Relaxed surfaces of Ge2Se3 (R-3m)

Miller indices refer to the conventional cell with roughly a = 3.7 Å, c = 29.4 Å. A slab's termination, or an adsorbate's site, needn't be the most stable one. Unless it was free, the lattice is the bulk crystal's, which may come from another functional.

A (0001) slab with N added as an adsorbate (6 Ge, 1 N and 9 Se atoms), relaxed in RPBE with the first 9 atoms held:
16
Lattice="0 6.4896 0 -5.6201 3.2448 0 0 0 20.1959" pbc="T T F"
Se 0 0 5.643
Se -1.873 3.245 5.643
Se -3.747 6.49 5.643
Ge -1.873 1.082 7.083
Ge -3.747 4.326 7.083
Ge 0 4.326 7.083
Se -3.747 2.163 8.848
Se 0 2.163 8.848
Se -1.873 5.408 8.848
Ge -1.874 3.173 10.483
Ge -5.558 3.281 10.483
Ge -3.806 6.524 10.483
Se -3.546 4.442 12.219
Se -0.201 4.442 12.215
Se -1.873 7.34 12.219
N -1.873 5.408 12.717

A (0001) slab with N added as an adsorbate (6 Ge, 1 N and 9 Se atoms), relaxed in RPBE with the first 9 atoms held:
16
Lattice="0 6.4896 0 -5.6201 3.2448 0 0 0 20.1959" pbc="T T F"
Se 0 0 5.643
Se -1.873 3.245 5.643
Se -3.747 6.49 5.643
Ge -1.873 1.082 7.083
Ge -3.747 4.326 7.083
Ge 0 4.326 7.083
Se -3.747 2.163 8.848
Se 0 2.163 8.848
Se -1.873 5.408 8.848
Ge -0.093 0.054 10.503
Ge -1.98 3.165 10.562
Ge -3.731 6.622 10.562
Se -1.825 1.054 12.064
Se -3.832 4.033 12.42
Se -5.408 7.792 12.42
N -4.525 2.612 13.333

A (0001) slab (6 Ge and 9 Se atoms), relaxed in RPBE with the first 9 atoms held:
15
Lattice="0 6.4896 0 -5.6201 3.2448 0 0 0 20.1959" pbc="T T F"
Se 0 0 5.643
Se -1.873 3.245 5.643
Se -3.747 6.49 5.643
Ge -1.873 1.082 7.083
Ge -3.747 4.326 7.083
Ge 0 4.326 7.083
Se -3.747 2.163 8.848
Se 0 2.163 8.848
Se -1.873 5.408 8.848
Ge 0 0 10.652
Ge -1.875 3.242 10.663
Ge -3.745 6.492 10.663
Se -1.87 1.08 12.104
Se -3.75 4.324 12.102
Se 0 4.33 12.102

A (0001) slab with O added as an adsorbate (6 Ge, 1 O and 9 Se atoms), relaxed in RPBE with the first 9 atoms held:
16
Lattice="0 6.4896 0 -5.6201 3.2448 0 0 0 20.1959" pbc="T T F"
Se 0 0 5.643
Se -1.873 3.245 5.643
Se -3.747 6.49 5.643
Ge -1.873 1.082 7.083
Ge -3.747 4.326 7.083
Ge 0 4.326 7.083
Se -3.747 2.163 8.848
Se 0 2.163 8.848
Se -1.873 5.408 8.848
O -5.103 2.946 9.989
Ge -1.529 3.123 10.935
Ge -3.469 6.253 10.935
Ge -5.208 3.007 11.808
Se -1.594 0.92 12.474
Se -3.355 4.216 12.7
Se -5.329 7.287 12.7

A (0001) slab with O added as an adsorbate (6 Ge, 1 O and 9 Se atoms), relaxed in RPBE with the first 9 atoms held:
16
Lattice="0 6.4896 0 -5.6201 3.2448 0 0 0 20.1959" pbc="T T F"
Se 0 0 5.643
Se -1.873 3.245 5.643
Se -3.747 6.49 5.643
Ge -1.873 1.082 7.083
Ge -3.747 4.326 7.083
Ge 0 4.326 7.083
Se -3.747 2.163 8.848
Se 0 2.163 8.848
Se -1.873 5.408 8.848
Ge -1.715 3.153 10.594
Ge -0.157 6.399 10.595
Ge -3.747 6.672 10.594
Se -3.746 4.327 11.9
Se -1.872 1.081 12.122
Se 0 4.327 12.122
O -3.747 4.326 13.572

A (0001) slab with CO added as an adsorbate (1 C, 6 Ge, 1 O and 9 Se atoms), relaxed in RPBE with the first 9 atoms held:
17
Lattice="0 6.4896 0 -5.6201 3.2448 0 0 0 20.1959" pbc="T T F"
Se 0 0 5.643
Se -1.873 3.245 5.643
Se -3.747 6.49 5.643
Ge -1.873 1.082 7.083
Ge -3.747 4.326 7.083
Ge 0 4.326 7.083
Se -3.747 2.163 8.848
Se 0 2.163 8.848
Se -1.873 5.408 8.848
Ge 0 0 10.659
Ge -1.872 3.244 10.658
Ge -3.747 6.491 10.658
Se -1.873 1.082 12.104
Se -3.746 4.327 12.102
Se 0 4.326 12.104
C -5.383 3.406 16.368
O -4.597 4.036 16.901

A (0001) slab with H added as an adsorbate (6 Ge, 1 H and 9 Se atoms), relaxed in RPBE with the first 9 atoms held:
16
Lattice="0 6.4896 0 -5.6201 3.2448 0 0 0 20.1959" pbc="T T F"
Se 0 0 5.643
Se -1.873 3.245 5.643
Se -3.747 6.49 5.643
Ge -1.873 1.082 7.083
Ge -3.747 4.326 7.083
Ge 0 4.326 7.083
Se -3.747 2.163 8.848
Se 0 2.163 8.848
Se -1.873 5.408 8.848
Ge -0.159 6.398 10.423
Ge -1.853 3.218 10.745
Ge -3.76 6.521 10.745
Se -1.828 1.072 12.129
Se -5.606 7.615 12.129
Se -3.693 4.357 12.41
H -2.595 4.992 13.192

A (0001) slab with H added as an adsorbate (6 Ge, 1 H and 9 Se atoms), relaxed in RPBE with the first 9 atoms held:
16
Lattice="0 6.4896 0 -5.6201 3.2448 0 0 0 20.1959" pbc="T T F"
Se 0 0 5.643
Se -1.873 3.245 5.643
Se -3.747 6.49 5.643
Ge -1.873 1.082 7.083
Ge -3.747 4.326 7.083
Ge 0 4.326 7.083
Se -3.747 2.163 8.848
Se 0 2.163 8.848
Se -1.873 5.408 8.848
H -5.615 3.242 10.116
Ge -1.873 3.246 10.614
Ge -3.747 6.489 10.614
Ge -5.618 3.245 11.659
Se -1.992 1.151 12.366
Se -3.626 4.396 12.369
Se -5.619 7.433 12.367

A (0001) slab with H added as an adsorbate (6 Ge, 1 H and 9 Se atoms), relaxed in RPBE with the first 9 atoms held:
16
Lattice="0 6.4896 0 -5.6201 3.2448 0 0 0 20.1959" pbc="T T F"
Se 0 0 5.643
Se -1.873 3.245 5.643
Se -3.747 6.49 5.643
Ge -1.873 1.082 7.083
Ge -3.747 4.326 7.083
Ge 0 4.326 7.083
Se -3.747 2.163 8.848
Se 0 2.163 8.848
Se -1.873 5.408 8.848
Ge -1.718 3.155 10.631
Ge -0.155 6.4 10.631
Ge -3.747 6.669 10.631
Se -3.747 4.326 12.083
Se -1.873 1.082 12.168
Se 0 4.326 12.168
H -3.747 4.326 13.578

A (0001) slab (6 Ge and 9 Se atoms), relaxed in RPBE with the first 9 atoms held:
15
Lattice="0 6.4896 0 -5.6201 3.2448 0 0 0 20.1959" pbc="T T F"
Se 0 0 5.643
Se -1.873 3.245 5.643
Se -3.747 6.49 5.643
Ge -1.873 1.082 7.083
Ge -3.747 4.326 7.083
Ge 0 4.326 7.083
Se -3.747 2.163 8.848
Se 0 2.163 8.848
Se -1.873 5.408 8.848
Ge -1.876 3.246 10.473
Ge -3.749 6.491 10.473
Se -2.063 1.191 12.047
Se -0.004 4.114 12.048
Se -3.565 4.436 12.048
Ge -0.004 0.002 12.969
